Relaxed structures from a DFT study of interstitial H in amorphous Ga-Zn oxide (Ga:Zn = 1:2)

They can include metastable forms and reference structures, such as a clean host or a free molecule. Learned potentials proposed many of the starting structures, and made any amorphous part.

A periodic cell (Ga24HO84Zn48, charge -1), relaxed in r2SCAN:
157
Lattice="12.6149 0 0 0 12.6149 0 0 0 12.6149" pbc="T T T"
Zn 5.913 1.381 0.137
Zn 4.065 5.81 0.249
Ga 1.221 7.218 0.161
O 4.507 0.139 0.538
O 11.368 0.513 0.545
Zn 12.03 2.37 0.845
O 1.015 3.441 0.911
Zn 6.626 4.062 0.938
O 1.502 12.485 0.878
O 8.596 4.458 1.017
Zn 10.52 6.806 0.996
O 12.302 7.611 1.065
O 9.097 8.094 1.144
O 8.497 0.767 1.179
O 4.345 9.329 1.202
O 5.545 5.523 1.347
O 2.49 6.641 1.357
Ga 8.133 11.567 1.53
Ga 3.123 0.094 1.698
Zn 12.54 12.545 1.933
O 6.316 2.352 2.109
Zn 5.874 9.636 2.222
Zn 3.249 8.324 2.331
O 3.223 1.882 2.47
Ga 1.633 2.822 2.548
O 6.563 11.368 2.484
O 9.307 10.666 2.619
O 0.025 1.9 2.733
Ga 0.021 8.256 2.745
Zn 8.739 5.132 2.804
Ga 9.402 8.789 2.803
Zn 8.108 1.923 2.889
O 1.578 9.133 2.903
O 10.281 6.283 3.013
H 6.405 8.354 3.079
Zn 5.184 5.648 3.182
Zn 2.109 6 3.212
O 2.866 11.732 3.197
Ga 4.892 2.248 3.267
O 11.16 9.016 3.436
O 1.682 4.23 3.729
O 3.759 6.934 3.688
O 12.405 11.877 3.718
O 7.11 5.744 3.808
Zn 10.757 10.934 3.83
O 8.897 3.51 4.016
O 4.685 3.914 4.048
O 0.409 6.845 3.985
Zn 1.408 10.723 3.959
O 8.465 0.637 4.249
Zn 6.908 12.143 4.205
O 5.244 0.768 4.437
Zn 12.321 1.047 4.464
Ga 11.337 6.157 4.497
O 8.607 8.452 4.478
Ga 7.115 7.39 4.662
Zn 3.841 11.995 4.773
O 11.594 4.359 5.02
Ga 0.785 3.9 5.3
Zn 3.738 8.061 5.255
O 1.006 2.083 5.425
Ga 10.152 3.202 5.351
Zn 7.646 4.528 5.416
O 3.77 10.05 5.415
O 10.919 1.557 5.749
Zn 0.61 7.952 5.71
O 5.699 8.029 5.673
Zn 9.391 0.217 5.849
O 0.689 9.919 5.782
O 10.309 11.016 5.774
O 7.17 11.055 5.821
Ga 4.731 3.902 5.885
Zn 8.693 9.828 5.889
O 11.271 7.143 6.083
Zn 5.594 9.956 6.086
O 6.434 3.162 6.158
Zn 5.329 1.299 6.305
O 7.596 6.326 6.328
O 2.728 12.403 6.32
O 2.309 7.427 6.433
O 3.754 2.486 6.451
Ga 2.249 1.489 6.678
O 4.432 5.49 6.702
O 9.178 3.768 6.836
O 1.337 4.689 6.828
Zn 2.387 10.555 6.838
Ga 11.849 10.578 6.765
Zn 9.194 7.081 7.045
Zn 5.859 6.744 7.239
Ga 2.699 5.862 7.27
Zn 7.792 2.443 7.407
Zn 12.026 1.427 7.485
O 8.485 0.56 7.559
O 8.674 8.893 7.647
O 12.582 12.086 7.582
Zn 7.049 11.692 7.841
O 5.61 0.372 7.869
Zn 11.665 7.316 8.01
O 5.73 10.178 7.999
O 1.236 1.974 8.14
O 11.391 9.366 8.097
O 2.665 9.629 8.483
Zn 10.05 4.256 8.599
O 10.023 6.313 8.6
O 10.63 2.035 8.745
Zn 1.095 3.955 8.742
O 5.38 7.751 8.815
Zn 7.1 8.93 8.984
Ga 4.413 9.387 8.955
Ga 9.676 9.884 9.007
Ga 9.482 0.658 9.145
O 2.634 5.399 9.073
O 10.371 11.632 9.071
O 7.087 2.386 9.177
Ga 5.559 1.343 9.411
O 11.853 4.303 9.379
O 7.951 10.697 9.417
Ga 12.162 11.866 9.39
O 4.047 2.329 9.599
O 0.187 7.276 9.55
Zn 2.3 1.496 9.84
O 5.876 4.997 9.865
Zn 4.1 4.229 10.05
Zn 2.164 10.347 10.241
Zn 11.839 2.539 10.343
Zn 2.226 6.904 10.27
Zn 9.258 6.85 10.302
Zn 12.092 8.904 10.293
Ga 7.076 3.74 10.393
O 8.792 4.447 10.377
O 12.378 0.684 10.472
Zn 5.872 6.801 10.529
O 10.105 8.842 10.543
O 0.262 10.618 10.528
O 1.234 2.995 10.612
Zn 12.011 5.784 10.577
O 2.54 12.335 10.585
O 7.58 7.786 10.678
O 4.225 10.06 10.699
O 5.931 0.239 10.869
O 8.936 0.625 10.898
Zn 7.555 11.774 10.996
O 4.121 7.01 11.319
Zn 4.28 11.933 11.398
O 1.851 8.462 11.56
O 1.035 5.729 11.674
Zn 0.902 12.485 11.745
O 10.473 5.968 11.839
O 3.577 4.187 11.947
O 6.685 2.95 11.997
Ga 1.798 4.034 11.99
Zn 8.615 8.953 12.039
O 10.599 2.815 12.129
Ga 9.533 4.355 12.076
Zn 3.87 8.756 12.097
Ga 9.764 1.052 12.459
O 7.949 10.695 12.534

A periodic cell (Ga24HO84Zn48, charge -1), relaxed in HSE06:
157
Lattice="12.6149 0 0 0 12.6149 0 0 0 12.6149" pbc="T T T"
Zn 5.885 1.397 0.13
Zn 4.062 5.812 0.241
Ga 1.205 7.186 0.174
O 4.498 0.14 0.541
O 11.374 0.519 0.531
Zn 12.022 2.38 0.851
O 1.024 3.425 0.904
Zn 6.634 4.06 0.946
O 1.505 12.477 0.868
O 8.6 4.465 1.022
Zn 10.507 6.798 1.01
O 12.291 7.592 1.07
O 8.53 0.762 1.192
O 9.09 8.092 1.158
O 4.338 9.301 1.191
O 5.535 5.511 1.342
O 2.478 6.625 1.361
Ga 8.148 11.57 1.536
Ga 3.114 0.098 1.694
Zn 12.541 12.552 1.916
O 6.314 2.346 2.114
Zn 5.873 9.624 2.196
Zn 3.23 8.315 2.321
O 3.224 1.88 2.469
Ga 1.636 2.82 2.541
O 6.585 11.345 2.485
O 9.323 10.664 2.612
O 0.029 1.903 2.725
Ga 0.009 8.242 2.74
Zn 8.745 5.125 2.817
Ga 9.393 8.795 2.808
Zn 8.112 1.916 2.893
O 1.557 9.128 2.885
O 10.291 6.265 3.028
H 6.402 8.337 3.078
Zn 5.189 5.65 3.175
Zn 2.109 5.995 3.218
O 2.849 11.74 3.19
Ga 4.892 2.243 3.268
O 11.153 9 3.433
O 1.677 4.221 3.724
O 3.757 6.936 3.683
O 12.393 11.882 3.698
O 7.11 5.746 3.817
Zn 10.766 10.914 3.837
Zn 1.387 10.722 3.927
O 8.9 3.509 4.032
O 4.692 3.907 4.048
O 0.409 6.844 3.978
Zn 6.907 12.133 4.206
O 8.456 0.631 4.252
O 5.241 0.764 4.437
Zn 12.31 1.052 4.449
Ga 11.347 6.159 4.508
O 8.6 8.455 4.479
Ga 7.119 7.385 4.671
Zn 3.83 11.994 4.758
O 11.597 4.361 5.027
Ga 0.785 3.892 5.293
Zn 3.748 8.054 5.253
O 0.998 2.079 5.42
Ga 10.156 3.211 5.363
Zn 7.644 4.521 5.419
O 3.795 10.05 5.399
O 10.916 1.564 5.74
Zn 0.613 7.95 5.707
O 5.705 8.017 5.681
Zn 9.391 0.22 5.848
O 0.686 9.922 5.777
O 7.173 11.046 5.824
O 10.316 11.016 5.775
Ga 4.729 3.9 5.88
Zn 8.699 9.825 5.897
O 11.302 7.138 6.093
Zn 5.605 9.938 6.105
O 6.427 3.164 6.166
Zn 5.311 1.305 6.306
O 7.596 6.319 6.333
O 2.741 12.411 6.321
O 3.744 2.491 6.436
O 2.314 7.42 6.427
Ga 2.245 1.491 6.664
O 4.425 5.478 6.705
O 9.183 3.767 6.846
O 1.345 4.681 6.812
Zn 2.401 10.55 6.799
Ga 11.852 10.579 6.765
Zn 9.172 7.077 7.074
Zn 5.851 6.728 7.242
Ga 2.693 5.856 7.263
Zn 7.789 2.447 7.416
Zn 12.026 1.423 7.479
O 8.495 0.567 7.564
O 12.573 12.084 7.584
O 8.686 8.897 7.661
Zn 7.055 11.696 7.835
O 5.627 0.386 7.868
Zn 11.643 7.344 8.033
O 5.738 10.183 8.014
O 1.24 1.977 8.125
O 11.391 9.381 8.099
O 2.694 9.636 8.451
Zn 10.041 4.267 8.615
O 10.014 6.324 8.619
O 10.637 2.023 8.745
Zn 1.089 3.959 8.73
O 5.402 7.762 8.815
Zn 7.114 8.944 8.999
Ga 4.426 9.383 8.956
Ga 9.691 9.887 9.021
Ga 9.49 0.655 9.146
O 2.623 5.405 9.064
O 10.374 11.633 9.083
O 7.082 2.398 9.182
Ga 5.566 1.346 9.411
O 11.849 4.301 9.374
O 7.966 10.708 9.418
Ga 12.158 11.868 9.388
O 4.061 2.337 9.588
O 0.17 7.278 9.569
Zn 2.31 1.519 9.823
O 5.88 5.007 9.879
Zn 4.103 4.236 10.048
Zn 2.187 10.422 10.156
Zn 11.843 2.532 10.333
Zn 2.205 6.893 10.281
Zn 9.27 6.874 10.327
Ga 7.071 3.745 10.399
O 8.789 4.433 10.388
Zn 12.123 8.906 10.354
O 12.385 0.68 10.466
Zn 5.868 6.814 10.534
O 0.293 10.628 10.511
O 1.232 2.996 10.604
Zn 12.004 5.775 10.578
O 10.123 8.856 10.559
O 2.553 12.364 10.578
O 7.586 7.8 10.692
O 4.199 10.066 10.688
O 5.932 0.243 10.868
O 8.947 0.632 10.898
Zn 7.567 11.785 10.997
O 4.112 7.022 11.317
Zn 4.286 11.937 11.399
O 1.808 8.435 11.579
O 1.019 5.707 11.683
Zn 0.909 12.467 11.733
O 10.462 5.965 11.844
O 3.565 4.192 11.938
O 6.668 2.959 11.996
Ga 1.794 4.023 11.984
O 10.594 2.82 12.139
Ga 9.528 4.354 12.08
Zn 3.807 8.767 12.085
Zn 8.616 8.963 12.056
Ga 9.773 1.054 12.457
O 7.962 10.71 12.538

A periodic cell (Ga24HO84Zn48, charge -1), relaxed in r2SCAN:
157
Lattice="12.6149 0 0 0 12.6149 0 0 0 12.6149" pbc="T T T"
Zn 6.303 1.245 0.2
Ga 1.14 7.088 0.235
Zn 4.04 5.837 0.251
O 4.653 12.57 0.616
O 11.201 0.531 0.714
Zn 11.952 2.358 0.907
O 0.951 3.419 0.932
Zn 6.613 4.103 0.856
O 1.518 12.59 0.884
O 8.277 0.75 1.003
O 8.597 4.498 1.015
Zn 10.432 6.713 1.052
O 4.256 9.273 1.096
O 12.228 7.422 1.15
O 9.058 8.06 1.161
O 5.574 5.581 1.298
O 2.464 6.546 1.38
Ga 8.184 11.521 1.522
Ga 3.143 0.239 1.647
Zn 5.007 10.821 1.786
Zn 12.513 12.522 1.912
O 6.31 2.427 2.059
Zn 3.222 8.277 2.309
O 3.224 1.946 2.442
O 1.48 9.181 2.524
O 6.647 11.338 2.498
Ga 1.587 2.828 2.558
O 9.461 10.71 2.562
Ga 12.6 8.226 2.75
O 0.021 1.863 2.779
Zn 8.704 5.106 2.828
Ga 9.371 8.841 2.768
Zn 7.995 1.93 2.94
O 3.333 11.628 3.012
Zn 5.215 5.663 3.134
O 10.261 6.207 3.062
Ga 4.905 2.35 3.243
Zn 2.104 5.946 3.238
O 11.107 8.912 3.488
O 3.768 6.894 3.648
Zn 1.691 10.674 3.716
O 0.002 11.78 3.672
O 1.681 4.179 3.794
O 7.099 5.794 3.847
Zn 10.935 10.843 3.846
O 0.43 6.854 4.031
O 8.46 0.586 4.143
O 8.847 3.5 4.056
O 4.681 3.985 4.052
Zn 6.889 12.075 4.252
O 5.359 0.98 4.416
O 8.425 8.549 4.368
Zn 12.316 0.928 4.467
Ga 11.342 6.125 4.517
H 3.873 9.953 4.722
Ga 7.156 7.339 4.847
Zn 4.244 11.959 4.755
O 2.996 9.546 4.915
O 11.591 4.311 5.015
Ga 10.154 3.138 5.341
Ga 0.754 3.831 5.345
Zn 7.663 4.514 5.446
Zn 3.749 7.73 5.377
O 0.899 2.009 5.538
O 5.677 8.127 5.636
O 10.87 1.466 5.69
O 10.377 10.991 5.739
Zn 9.29 0.103 5.796
Zn 0.625 7.913 5.765
O 0.548 9.819 5.806
Ga 4.728 3.898 5.889
Zn 8.818 9.738 5.92
Zn 5.69 10.234 5.862
O 7.514 11.147 5.91
O 2.729 12.347 6.004
O 11.192 7.06 6.12
O 6.433 3.208 6.218
Zn 5.392 1.306 6.332
O 3.763 2.458 6.435
O 7.589 6.316 6.421
Ga 2.297 1.39 6.618
O 2.267 7.305 6.555
Zn 2.235 10.563 6.597
O 4.411 5.506 6.692
O 9.223 3.773 6.838
Ga 11.826 10.545 6.821
O 1.326 4.574 6.884
Zn 9.279 6.985 7.088
Zn 5.824 6.763 7.281
Zn 12.105 1.371 7.39
Zn 7.837 2.462 7.414
Ga 2.67 5.743 7.362
O 8.511 0.604 7.554
O 0.032 12.039 7.609
O 8.747 8.8 7.664
O 5.812 10.139 7.821
Zn 7.113 11.684 7.84
O 5.645 0.367 7.911
Zn 11.699 7.34 8.045
O 11.407 9.327 8.143
O 1.356 1.846 8.152
O 2.759 9.784 8.252
Zn 10.107 4.228 8.607
O 10.75 1.977 8.692
O 10.101 6.275 8.667
Zn 1.103 3.834 8.777
O 5.368 7.784 8.826
Ga 4.465 9.451 8.81
Zn 7.14 8.89 8.915
O 10.388 11.589 9.02
Ga 9.553 0.646 9.087
O 2.641 5.271 9.143
Ga 9.744 9.805 9.061
O 7.131 2.437 9.174
O 11.885 4.232 9.424
O 7.99 10.627 9.399
Ga 12.154 11.858 9.41
Ga 5.663 1.35 9.451
O 0.247 7.218 9.547
O 4.169 2.355 9.645
Zn 2.443 1.542 9.812
O 5.887 5.064 9.934
Zn 2.248 10.616 9.898
Zn 4.145 4.233 10.138
Zn 2.173 6.808 10.316
Zn 9.282 6.83 10.337
Zn 11.859 2.468 10.36
Ga 7.1 3.79 10.384
O 8.828 4.45 10.357
Zn 12.306 8.843 10.49
O 0.406 10.631 10.467
O 12.264 0.598 10.612
Zn 11.989 5.759 10.568
Zn 5.832 6.883 10.581
O 10.218 8.814 10.613
O 4.165 10.081 10.577
O 2.637 12.419 10.621
O 1.257 2.886 10.652
O 7.602 7.782 10.662
O 8.973 0.611 10.826
O 6.029 0.224 10.91
Zn 7.653 11.72 10.958
O 4.028 7.041 11.306
Zn 4.38 11.921 11.364
O 1.628 8.367 11.618
O 0.998 5.636 11.691
Zn 0.983 12.473 11.721
O 10.471 5.947 11.852
O 6.755 2.947 11.968
Ga 1.784 3.969 12.013
O 3.561 4.168 12.013
Zn 3.611 8.82 11.993
Zn 8.645 8.916 12.042
O 10.572 2.79 12.133
Ga 9.529 4.34 12.072
Ga 9.707 1.053 12.424
O 8.032 10.678 12.511

A periodic cell (Ga24HO84Zn48, charge -1), relaxed in HSE06:
157
Lattice="12.6149 0 0 0 12.6149 0 0 0 12.6149" pbc="T T T"
Zn 6.305 1.249 0.2
Zn 4.034 5.828 0.244
Ga 1.136 7.08 0.237
O 4.648 12.569 0.611
O 11.178 0.535 0.73
Zn 11.934 2.362 0.918
O 0.95 3.403 0.917
Zn 6.621 4.1 0.866
O 1.522 12.588 0.874
O 8.269 0.743 0.999
O 8.601 4.51 1.02
Zn 10.426 6.717 1.056
O 12.225 7.416 1.145
O 4.257 9.271 1.094
O 9.053 8.061 1.176
O 5.563 5.57 1.296
O 2.457 6.541 1.377
Ga 8.183 11.52 1.526
Ga 3.141 0.247 1.635
Zn 5.001 10.825 1.79
Zn 12.517 12.527 1.895
O 6.31 2.431 2.073
Zn 3.215 8.272 2.294
O 3.223 1.949 2.432
Ga 1.586 2.828 2.542
O 1.466 9.171 2.513
O 6.651 11.321 2.497
O 9.458 10.711 2.563
Ga 12.591 8.218 2.741
O 0.026 1.865 2.77
Zn 8.712 5.106 2.839
Ga 9.362 8.85 2.774
Zn 7.99 1.935 2.958
O 3.325 11.636 2.993
Zn 5.217 5.662 3.133
O 10.274 6.194 3.071
Ga 4.899 2.351 3.245
Zn 2.099 5.949 3.235
O 11.102 8.908 3.474
O 3.764 6.893 3.638
Zn 1.689 10.676 3.681
O 12.61 11.782 3.655
O 1.669 4.178 3.774
Zn 10.941 10.832 3.849
O 7.098 5.799 3.853
O 0.424 6.858 4.024
O 8.855 3.505 4.073
O 4.678 3.981 4.056
O 8.452 0.588 4.151
Zn 6.89 12.067 4.25
O 5.347 0.985 4.414
O 8.426 8.545 4.374
Zn 12.32 0.933 4.456
Ga 11.349 6.125 4.524
H 3.86 9.95 4.694
Zn 4.226 11.968 4.746
Ga 7.16 7.337 4.852
O 2.991 9.549 4.892
O 11.595 4.313 5.023
Ga 0.757 3.828 5.33
Ga 10.162 3.143 5.353
Zn 3.746 7.737 5.359
O 0.911 2.013 5.516
Zn 7.669 4.514 5.456
O 5.677 8.11 5.638
O 10.877 1.473 5.685
O 10.388 10.989 5.741
Zn 9.289 0.098 5.798
Zn 0.627 7.914 5.759
O 0.548 9.818 5.821
Ga 4.731 3.893 5.888
Zn 8.824 9.741 5.928
Zn 5.692 10.235 5.874
O 7.525 11.147 5.916
O 2.724 12.356 6.01
O 11.209 7.053 6.128
O 6.433 3.21 6.219
Zn 5.383 1.311 6.331
O 3.761 2.463 6.436
O 7.598 6.318 6.42
O 2.271 7.296 6.543
Ga 2.294 1.4 6.606
Zn 2.246 10.56 6.581
O 4.412 5.493 6.696
O 9.23 3.768 6.848
Ga 11.829 10.546 6.829
O 1.338 4.568 6.863
Zn 9.281 6.99 7.095
Ga 2.671 5.738 7.35
Zn 5.818 6.762 7.271
Zn 12.101 1.36 7.391
Zn 7.837 2.463 7.424
O 8.524 0.61 7.561
O 0.02 12.035 7.625
O 8.757 8.802 7.675
O 5.822 10.137 7.834
Zn 7.119 11.685 7.837
O 5.662 0.378 7.909
O 1.353 1.851 8.136
Zn 11.683 7.356 8.073
O 11.402 9.336 8.148
O 2.782 9.785 8.237
Zn 10.097 4.242 8.624
O 10.76 1.961 8.701
O 10.091 6.284 8.679
Zn 1.097 3.84 8.762
O 5.384 7.789 8.822
Ga 4.476 9.448 8.812
Zn 7.151 8.9 8.925
O 10.391 11.587 9.042
Ga 9.56 0.639 9.093
O 2.634 5.276 9.129
Ga 9.749 9.808 9.074
O 7.121 2.447 9.176
Ga 5.665 1.351 9.449
O 11.882 4.23 9.42
O 8.002 10.635 9.401
Ga 12.152 11.858 9.423
O 4.173 2.35 9.638
O 0.237 7.223 9.568
Zn 2.441 1.549 9.798
Zn 2.263 10.629 9.867
O 5.885 5.058 9.953
Zn 4.141 4.228 10.132
Zn 2.166 6.8 10.323
Zn 11.865 2.458 10.354
Ga 7.097 3.787 10.393
O 8.823 4.436 10.368
Zn 9.293 6.855 10.353
Zn 12.317 8.847 10.524
O 0.425 10.634 10.461
O 12.276 0.59 10.624
O 1.256 2.891 10.637
Zn 11.989 5.749 10.572
Zn 5.831 6.881 10.574
O 10.223 8.822 10.624
O 4.162 10.078 10.572
O 2.648 12.423 10.602
O 7.602 7.789 10.673
O 8.98 0.617 10.828
O 6.031 0.225 10.904
Zn 7.664 11.726 10.961
O 4.024 7.04 11.305
Zn 4.384 11.922 11.355
O 1.62 8.362 11.634
O 0.995 5.63 11.696
Zn 1.004 12.435 11.708
O 10.465 5.943 11.854
O 6.749 2.951 11.973
Ga 1.775 3.963 12.004
O 3.546 4.166 12.003
Zn 3.61 8.818 11.99
O 10.56 2.792 12.147
Ga 9.524 4.341 12.076
Zn 8.626 8.92 12.061
Ga 9.699 1.056 12.429
O 8.031 10.685 12.515

A periodic cell (Ga24HO84Zn48, charge -1), relaxed in r2SCAN:
157
Lattice="12.6149 0 0 0 12.6149 0 0 0 12.6149" pbc="T T T"
Ga 1.262 7.235 0.144
Zn 6.282 1.263 0.219
Zn 4.093 5.796 0.269
O 11.203 0.552 0.739
O 4.731 12.585 0.759
Zn 11.97 2.387 0.908
O 0.961 3.479 0.934
Zn 6.66 4.08 0.928
O 1.548 12.539 0.87
O 8.262 0.683 0.982
Zn 10.577 6.795 0.996
O 12.334 7.654 1.016
O 8.63 4.507 1.074
O 9.137 8.08 1.126
O 4.471 9.258 1.229
O 5.573 5.519 1.38
O 2.515 6.646 1.355
Ga 8.168 11.487 1.437
Ga 3.163 0.104 1.717
H 5.746 11.695 1.823
Zn 12.583 12.563 1.921
O 6.355 2.368 2.149
Zn 3.259 8.33 2.339
Zn 5.983 9.141 2.313
O 3.26 1.907 2.413
O 6.475 11.267 2.366
Ga 1.658 2.838 2.527
Ga 0.063 8.284 2.701
O 9.188 10.635 2.668
O 0.082 1.891 2.758
Ga 9.445 8.734 2.806
O 1.605 9.195 2.838
Zn 8.713 5.241 2.856
O 10.325 6.32 3.01
Zn 8.032 2.041 3.074
Zn 5.221 5.622 3.225
Zn 2.142 5.97 3.205
O 2.836 11.792 3.235
Ga 4.9 2.243 3.273
O 11.197 9.073 3.36
O 3.78 6.923 3.69
O 12.381 11.876 3.697
O 1.735 4.188 3.773
Zn 10.717 10.959 3.795
O 7.128 5.881 3.894
O 0.472 6.854 3.888
Zn 1.391 10.735 3.967
O 8.486 0.559 4.139
O 8.861 3.585 4.083
O 4.716 3.898 4.058
Ga 6.883 7.765 4.088
Zn 6.904 12.105 4.178
O 5.271 0.715 4.402
Zn 12.311 1.037 4.46
Ga 11.411 6.179 4.48
O 8.627 8.381 4.453
Zn 3.852 11.946 4.803
O 11.617 4.36 4.981
Ga 0.791 3.872 5.323
Zn 3.813 8.013 5.283
Ga 10.167 3.233 5.372
O 3.807 10.016 5.427
Zn 7.605 4.62 5.458
O 0.904 2.049 5.581
O 5.809 7.986 5.635
O 10.872 1.544 5.689
Zn 0.696 7.95 5.691
Zn 9.377 0.196 5.806
O 0.729 9.937 5.772
O 7.202 11.018 5.766
O 10.31 10.993 5.754
Ga 4.755 3.87 5.901
Zn 8.721 9.734 5.853
O 11.515 7.164 6.035
O 6.447 3.078 6.108
Zn 5.64 9.895 6.09
Zn 5.351 1.262 6.304
O 2.758 12.374 6.349
O 3.756 2.431 6.373
O 2.369 7.425 6.456
Ga 2.27 1.449 6.728
O 4.39 5.449 6.686
Ga 11.865 10.579 6.744
O 7.468 5.907 6.85
Zn 2.413 10.518 6.85
O 9.261 3.725 6.895
O 1.326 4.658 6.857
Zn 5.811 6.722 7.218
Ga 2.683 5.835 7.284
Zn 8.879 6.967 7.316
Zn 12.08 1.429 7.412
Zn 7.807 2.487 7.408
O 8.492 0.564 7.518
O 8.67 8.863 7.641
O 12.594 12.088 7.578
Zn 7.074 11.687 7.804
O 5.634 0.368 7.896
Zn 11.658 7.324 7.952
O 5.75 10.184 7.989
O 11.402 9.367 8.076
O 1.306 1.925 8.22
O 2.69 9.651 8.524
Zn 10.112 4.246 8.603
O 10.098 6.305 8.623
O 10.719 1.985 8.725
Zn 1.125 3.913 8.778
O 5.36 7.762 8.81
Zn 7.097 8.921 8.981
Ga 4.438 9.408 8.972
Ga 9.696 9.864 8.985
O 10.387 11.614 9.043
Ga 9.518 0.649 9.086
O 2.644 5.369 9.092
O 7.136 2.384 9.191
Ga 5.616 1.334 9.446
O 11.887 4.27 9.423
O 7.971 10.682 9.376
Ga 12.169 11.879 9.39
O 0.215 7.278 9.514
O 4.107 2.326 9.617
Zn 2.387 1.487 9.896
O 5.874 4.964 9.947
Zn 4.105 4.216 10.107
Zn 12.117 8.91 10.229
Zn 9.28 6.78 10.329
Zn 2.251 6.906 10.256
Zn 2.215 10.324 10.308
Zn 11.873 2.498 10.354
Ga 7.122 3.741 10.406
O 8.822 4.491 10.396
Zn 5.886 6.789 10.5
O 10.132 8.828 10.519
O 0.303 10.618 10.499
O 12.319 0.629 10.58
Zn 12.036 5.806 10.554
O 7.607 7.754 10.642
O 1.26 2.946 10.663
O 4.298 10.064 10.736
O 2.643 12.333 10.682
O 8.964 0.607 10.839
O 5.987 0.251 10.938
Zn 7.608 11.747 10.948
O 4.149 6.981 11.327
Zn 4.377 11.913 11.509
O 1.923 8.48 11.555
O 1.061 5.744 11.662
Zn 0.969 12.463 11.73
O 10.515 5.952 11.852
O 6.833 2.94 12.028
Ga 1.782 4.041 12.015
O 3.565 4.166 12
Zn 8.667 8.892 12
O 10.57 2.802 12.145
Ga 9.536 4.363 12.112
Zn 3.954 8.726 12.111
Ga 9.711 1.06 12.431
O 7.956 10.618 12.47

A periodic cell (Ga24HO84Zn48, charge -1), relaxed in HSE06:
157
Lattice="12.6149 0 0 0 12.6149 0 0 0 12.6149" pbc="T T T"
Ga 1.257 7.222 0.145
Zn 6.295 1.258 0.215
Zn 4.087 5.79 0.264
O 11.183 0.557 0.742
O 4.723 12.588 0.761
O 8.247 0.662 0.939
Zn 11.946 2.396 0.919
O 0.957 3.465 0.922
Zn 6.666 4.072 0.945
O 1.547 12.542 0.867
Zn 10.576 6.793 1.006
O 12.333 7.65 1.011
O 8.632 4.516 1.084
O 9.135 8.077 1.133
O 4.461 9.236 1.221
O 5.559 5.503 1.38
O 2.504 6.639 1.353
Ga 8.162 11.488 1.425
Ga 3.157 0.107 1.714
H 5.75 11.702 1.819
Zn 12.575 12.573 1.906
O 6.361 2.373 2.181
Zn 3.238 8.327 2.33
Zn 5.984 9.131 2.284
O 3.255 1.907 2.416
O 6.476 11.277 2.358
Ga 1.653 2.837 2.514
Ga 0.051 8.28 2.692
O 9.194 10.65 2.651
O 0.077 1.9 2.751
Ga 9.431 8.76 2.795
O 1.585 9.195 2.827
Zn 8.722 5.25 2.868
O 10.35 6.294 3.017
Zn 8.008 2.082 3.157
Zn 5.219 5.62 3.222
Zn 2.137 5.972 3.204
O 2.824 11.798 3.227
Ga 4.891 2.241 3.277
O 11.187 9.069 3.342
O 3.775 6.928 3.683
O 12.371 11.885 3.681
O 1.723 4.187 3.757
Zn 10.723 10.948 3.797
O 7.126 5.883 3.897
O 0.47 6.864 3.884
Zn 1.373 10.738 3.945
O 8.874 3.607 4.12
O 4.71 3.893 4.064
Ga 6.885 7.763 4.09
O 8.477 0.568 4.153
Zn 6.905 12.105 4.175
O 5.264 0.716 4.406
Zn 12.308 1.046 4.448
O 8.623 8.395 4.439
Ga 11.427 6.176 4.486
Zn 3.84 11.945 4.79
O 11.628 4.361 4.997
Ga 0.8 3.864 5.314
Zn 3.819 8.012 5.279
Ga 10.18 3.246 5.401
O 3.822 10.019 5.419
Zn 7.604 4.628 5.469
O 0.917 2.045 5.564
O 5.812 7.982 5.635
O 10.878 1.554 5.687
Zn 0.703 7.955 5.686
Zn 9.386 0.201 5.809
O 0.725 9.942 5.77
O 7.201 11.014 5.762
O 10.319 10.995 5.753
Ga 4.756 3.869 5.902
Zn 8.723 9.737 5.854
O 11.534 7.151 6.043
O 6.447 3.083 6.11
Zn 5.646 9.885 6.102
Zn 5.337 1.269 6.308
O 3.755 2.441 6.382
O 2.373 7.415 6.45
O 2.774 12.384 6.352
Ga 2.272 1.454 6.718
O 4.391 5.442 6.689
Ga 11.867 10.578 6.748
O 1.343 4.647 6.841
Zn 2.423 10.522 6.831
O 9.27 3.72 6.918
O 7.476 5.916 6.854
Zn 5.81 6.716 7.216
Ga 2.685 5.829 7.278
Zn 8.883 6.972 7.325
Zn 12.087 1.416 7.412
Zn 7.803 2.489 7.419
O 8.503 0.57 7.521
O 8.678 8.866 7.643
O 12.594 12.078 7.587
Zn 7.079 11.689 7.798
O 5.655 0.381 7.896
Zn 11.651 7.333 7.966
O 5.756 10.187 7.996
O 11.401 9.369 8.073
O 1.31 1.924 8.206
O 2.712 9.655 8.505
Zn 10.107 4.258 8.623
O 10.093 6.311 8.636
O 10.734 1.965 8.727
Zn 1.124 3.914 8.768
O 5.377 7.772 8.808
Zn 7.108 8.93 8.989
Ga 4.449 9.408 8.971
Ga 9.702 9.862 8.988
O 10.395 11.606 9.042
Ga 9.531 0.638 9.081
O 2.638 5.37 9.082
O 7.13 2.394 9.199
Ga 5.625 1.333 9.45
O 11.887 4.265 9.422
O 7.984 10.689 9.37
Ga 12.169 11.876 9.395
O 0.203 7.279 9.531
O 4.117 2.32 9.618
Zn 2.394 1.491 9.886
O 5.873 4.962 9.961
Zn 4.106 4.21 10.11
Zn 11.881 2.485 10.344
Zn 9.279 6.779 10.344
Zn 2.24 6.894 10.263
Zn 12.118 8.912 10.257
Zn 2.229 10.346 10.268
Ga 7.117 3.742 10.417
O 8.814 4.49 10.413
Zn 5.882 6.791 10.495
O 10.135 8.838 10.524
O 0.319 10.618 10.493
O 12.326 0.618 10.585
Zn 12.032 5.797 10.559
O 7.61 7.755 10.646
O 1.26 2.944 10.653
O 4.29 10.064 10.728
O 2.648 12.337 10.676
O 8.978 0.601 10.827
O 5.992 0.247 10.934
Zn 7.62 11.746 10.948
O 4.147 6.981 11.327
Zn 4.382 11.917 11.507
O 1.909 8.466 11.561
O 1.054 5.733 11.668
Zn 0.979 12.434 11.724
O 10.508 5.946 11.86
O 6.822 2.946 12.034
Ga 1.773 4.031 12.008
O 3.55 4.164 11.997
Zn 8.663 8.89 12.004
Ga 9.529 4.363 12.123
Zn 3.93 8.727 12.098
O 10.554 2.804 12.155
Ga 9.705 1.06 12.422
O 7.944 10.607 12.47
